Ta3Rh5 (Amm2)

This crystal was derived from Mo3Rh5 (Amm2; itself a constructed crystal) by replacing Mo by Ta.

The DFT code relaxed the cell in r2SCAN, with the DFT code's soft PAW datasets, plane waves to 500 eV, Gaussian smearing of 0.1 eV. A copy was also relaxed with PBEsol.

Computing times, on virtual CPUs of a shared Intel Xeon server
Method | k-points | One run
r2SCAN | 8×8×8 | 3.2 min on 1 CPU
PBEsol | 8×8×8 | 1.8 min on 1 CPU
r2SCAN+SOC | 8×8×8 | 3.3 min on 4 CPUs
HSE06 | 7×7×7 | 2.2 min on 8 CPUs
HSE12 | 7×7×7 | 2.1 min on 8 CPUs
One run is the wall time to compute the 8-atom cell from scratch, at fixed geometry with those k-points, plus any analysis of its bands, orbitals and charges, which differs between methods.

The resistivity is only the part that phonons cause in a perfect, ordered crystal, by the Boltzmann equation with harmonic phonons and no thermal expansion. In tests, half of 74 compounds measured 1.1 to 2 times r2SCAN's value, or 1.2 to 2.1 times PBEsol's, in part from their defects. A quarter measured more, carbides often several times as much, and a few about a third less than was computed. Spin-orbit coupling is left out, and can matter with Ta: in tests with Ta, W, Re, Ir and Pt, leaving it out put the resistivity 4 to 36% low. The mean over directions is the inverse of the mean conductivity, and is near a polycrystal's value.

The crystal is orthorhombic (Amm2). Its primitive cell in POSCAR format:
Ta3Rh5
1.0
4.4933 0 0
0 2.8035 4.8023
0 -2.8035 4.8023
Ta Rh
3 5
Direct
0 0.0009 0.0009
0 0.5225 0.5225
0.5 0.3172 0.3172
0.5 0.8335 0.8335
0 0.0128 0.5124
0 0.5124 0.0128
0.5 0.331 0.8303
0.5 0.8303 0.331

At 0 K, r2SCAN finds an imaginary vibration in a supercell of 96 atoms, which may only come from too few k-points, though PBEsol finds no imaginary vibration in a supercell of 96 atoms.

Formation energy (eV/atom): r2SCAN gives −0.516, PBEsol gives −0.497
Volume per atom (Å³): r2SCAN gives 15.12, PBEsol gives 14.89
Resistivity from phonons at 300 K (mean over directions), in μΩ cm: PBEsol gives 50.5
Bulk modulus (GPa): PBEsol gives 264

It has no band gap in r2SCAN, and the states at the Fermi level are mainly Rh d and Ta d. It has none in HSE06 or HSE12 either. The hybrid HSE06 in a DFT program disagrees on the formation energy, giving −0.650 eV/atom.